Relaxed surfaces of SeLa2Ni2 (R-3m)

Miller indices refer to the conventional cell with roughly a = 4.1 Å, c = 24.3 Å. A slab's termination, or an adsorbate's site, needn't be the most stable one. Unless it was free, the lattice is the bulk crystal's, which may come from another functional.

A (01-15) slab (6 La, 6 Ni and 3 Se atoms), relaxed in RPBE:
15
Lattice="4.1773 0 0 2.0887 10.0141 0 0 0 22.31" pbc="T T F"
Se 4.177 7.843 8.092
Ni 4.177 3.463 8.185
La 2.089 5.472 8.155
La 4.177 0.256 8.55
Ni 2.089 2.389 8.768
Ni 2.089 1.088 10.761
La 4.177 3.283 10.951
Se 2.089 5.658 11.155
La 4.177 8.032 11.359
Ni 4.177 0.213 11.549
Ni 2.089 8.926 13.542
La 2.089 1.045 13.76
Ni 4.177 7.852 14.125
Se 4.177 3.473 14.218
La 2.089 5.844 14.155

A (01-15) slab with N added as an adsorbate (12 La, 1 N, 12 Ni and 6 Se atoms), relaxed in RPBE with the first 16 atoms held:
31
Lattice="8.3546 0 0 2.0887 10.0141 0 0 0 22.31" pbc="T T F"
Se 4.177 7.843 6.842
Se 8.355 7.843 6.842
Ni 4.177 3.463 6.935
Ni 8.355 3.463 6.935
La 2.089 5.472 6.905
La 6.266 5.472 6.905
La 4.177 0.256 7.3
La 8.355 0.256 7.3
Ni 2.089 2.389 7.518
Ni 6.266 2.389 7.518
Ni 2.089 1.088 9.511
Ni 6.266 1.088 9.511
La 4.177 3.283 9.701
La 8.355 3.283 9.701
Se 2.089 5.658 9.905
Se 6.266 5.658 9.905
La 4.177 7.982 10.106
La 8.355 8.032 10.13
Ni 4.163 0.238 10.248
Ni 8.368 0.213 10.23
Ni 2.125 8.938 12.192
Ni 6.228 8.932 12.191
La 2.108 0.98 12.532
La 6.24 1.106 12.493
Ni 4.176 7.964 12.845
Se 8.385 3.249 12.88
Ni 8.356 8.161 12.915
Se 4.156 3.324 13.095
La 1.982 5.713 13.077
La 6.375 5.706 13.079
N 8.35 6.489 13.637

A (01-15) slab with N added as an adsorbate (12 La, 1 N, 12 Ni and 6 Se atoms), relaxed in RPBE with the first 16 atoms held:
31
Lattice="8.3546 0 0 2.0887 10.0141 0 0 0 22.31" pbc="T T F"
Se 4.177 7.843 6.842
Se 8.355 7.843 6.842
Ni 4.177 3.463 6.935
Ni 8.355 3.463 6.935
La 2.089 5.472 6.905
La 6.266 5.472 6.905
La 4.177 0.256 7.3
La 8.355 0.256 7.3
Ni 2.089 2.389 7.518
Ni 6.266 2.389 7.518
Ni 2.089 1.088 9.511
Ni 6.266 1.088 9.511
La 4.177 3.283 9.701
La 8.355 3.283 9.701
Se 2.089 5.658 9.905
Se 6.266 5.658 9.905
Ni 8.352 0.292 10.133
La 8.338 8.036 10.118
La 4.199 7.999 10.245
Ni 4.19 0.306 10.347
Ni 10.261 9.216 12.138
Ni 6.443 8.827 12.216
La 2.05 0.965 12.541
La 6.215 1.037 12.595
N 5.058 7.658 12.663
La 1.93 5.693 12.948
Se 8.34 3.336 12.985
Se 4.086 3.408 13.016
La 6.152 5.755 12.973
Ni 8.581 7.826 12.993
Ni 3.385 7.875 13.258

A (01-15) slab (8 La, 8 Ni and 4 Se atoms, net moment 1.2 μB), relaxed in r2SCAN:
20
Lattice="4.1035 0 0 2.0517 9.9202 0 0 0 25.0768" pbc="T T F"
La 2.052 5.455 8.126
Se 4.103 7.8 8.087
Ni 4.103 3.405 8.183
La 4.103 0.269 8.527
Ni 2.052 2.432 8.795
Ni 2.052 1.07 10.667
La 4.103 3.337 10.876
Se 2.052 5.703 11.076
La 4.103 8.048 11.309
Ni 4.103 0.256 11.501
Ni 2.052 8.976 13.576
La 2.052 1.184 13.768
Se 4.103 3.528 14
La 2.052 5.895 14.201
Ni 4.103 8.161 14.41
Ni 4.103 6.8 16.282
La 2.052 8.963 16.55
Ni 2.052 5.827 16.894
Se 2.052 1.432 16.99
La 4.103 3.776 16.951

A (01-18) slab (20 La, 20 Ni and 10 Se atoms, net moment 2.6 μB), relaxed in r2SCAN:
50
Lattice="8.2069 0 0 0 12.3748 0 0 0 27.0667" pbc="T T F"
Se 8.201 0.497 7.766
La 1.945 2.51 8.652
La 6.254 2.513 8.655
Ni 2.077 5.493 9.06
Ni 6.127 5.495 9.065
Ni 4.102 4.348 9.424
La 4.102 7.443 9.44
La 8.205 7.446 9.424
Ni 8.205 4.394 9.462
Se 2.065 9.65 9.986
Se 6.139 9.655 9.995
La 8.205 11.909 10.649
Ni 4.101 2.486 10.838
La 4.099 11.851 10.895
Ni 8.205 2.613 11.011
Ni 2.054 1.545 11.506
Ni 6.147 1.543 11.514
La 2.066 4.74 11.665
La 6.14 4.741 11.67
Se 0 6.999 12.37
Se 4.102 7.001 12.382
La 2.044 9.237 13.151
La 6.159 9.237 13.152
Ni 2.04 12.232 13.18
Ni 6.165 12.259 13.197
La 4.112 1.906 13.916
La 8.203 1.905 13.914
Ni 4.115 11.286 13.886
Ni 8.197 11.259 13.87
Se 2.054 4.141 14.685
Se 6.156 4.144 14.697
La 0.015 6.402 15.396
La 4.089 6.403 15.402
Ni 0.008 9.6 15.553
Ni 4.101 9.598 15.561
Ni 6.157 8.529 16.056
Ni 2.054 8.657 16.229
La 2.056 11.666 16.171
La 6.157 11.609 16.417
Se 0.016 1.488 17.072
Se 4.091 1.493 17.081
La 2.053 3.7 17.627
La 6.157 3.696 17.642
Ni 6.157 6.748 17.605
Ni 2.053 6.794 17.642
Ni 0.028 5.648 18.002
Ni 4.078 5.65 18.006
La 4.211 8.633 18.414
La 8.108 8.63 18.412
Se 6.161 10.646 19.3

A (0001) slab (8 La, 8 Ni and 4 Se atoms, net moment 1 μB), relaxed in r2SCAN:
20
Lattice="4.1035 0 0 0 7.1074 0 0 0 31.5561" pbc="T T F"
Se 0 7.092 8.093
La 2.052 1.096 9.845
La 0 4.834 9.967
Ni 2.052 3.54 11.711
Ni 0 2.378 11.778
Ni 2.052 5.924 11.764
Ni 0 0.027 11.948
La 2.052 1.185 13.776
La 0 4.736 13.762
Se 0 2.373 15.772
Se 2.052 5.919 15.784
La 0 0 17.78
La 2.052 3.556 17.794
Ni 2.052 1.157 19.608
Ni 0 2.368 19.793
Ni 0 4.752 19.845
Ni 2.052 5.914 19.778
La 2.052 3.458 21.59
La 0 0.088 21.711
Se 2.052 1.2 23.463

A (10-17) slab (10 La, 10 Ni and 5 Se atoms, net moment 1.6 μB), relaxed in r2SCAN:
25
Lattice="4.1035 0 0 -2.0517 11.4929 0 0 0 26.3826" pbc="T T F"
Ni 0 2.593 8.219
Se 0 8.908 8.199
La 0 5.75 8.259
La 2.052 0.472 8.543
Ni 2.052 3.57 8.783
Ni 2.052 5.39 10.257
La 2.052 8.409 10.444
Se 2.052 11.474 10.737
La 0 3.076 10.923
Ni 0 6.214 11.138
Ni 0 7.938 12.749
La 0 10.918 13.038
Se 2.052 2.564 13.191
La 2.052 5.703 13.344
Ni 2.052 8.683 13.633
Ni 2.052 10.407 15.245
La 0 2.052 15.46
Se 0 5.147 15.646
La 0 8.212 15.939
Ni 0 11.231 16.125
Ni 2.052 1.558 17.599
La 2.052 4.656 17.839
La 2.052 10.871 18.123
Ni 0 2.535 18.163
Se 2.052 7.713 18.184
